Relaxed crystal structures

Mn3FeAl4 (P4/mmm), relaxed in r2SCAN:
{"group": "P4/mmm", "cell": {"a": 3.878, "c": 7.255}, "sites": [["Fe", "1a", 0, 0, 0], ["Mn", "1c", 0.5, 0.5, 0], ["Mn", "1b", 0, 0, 0.5], ["Mn", "1d", 0.5, 0.5, 0.5], ["Al", "4i", 0, 0.5, 0.2473]]}

Mn4Al3B2 (Cmmm), relaxed in r2SCAN:
{"group": "Cmmm", "cell": {"a": 2.938, "b": 22.23, "c": 3.203}, "sites": [["Al", "2a", 0, 0, 0], ["Al", "4i", 0, 0.1278, 0], ["Mn", "4j", 0, 0.4358, 0.5], ["Mn", "4j", 0, 0.3028, 0.5], ["B", "4i", 0, 0.2309, 0]]}
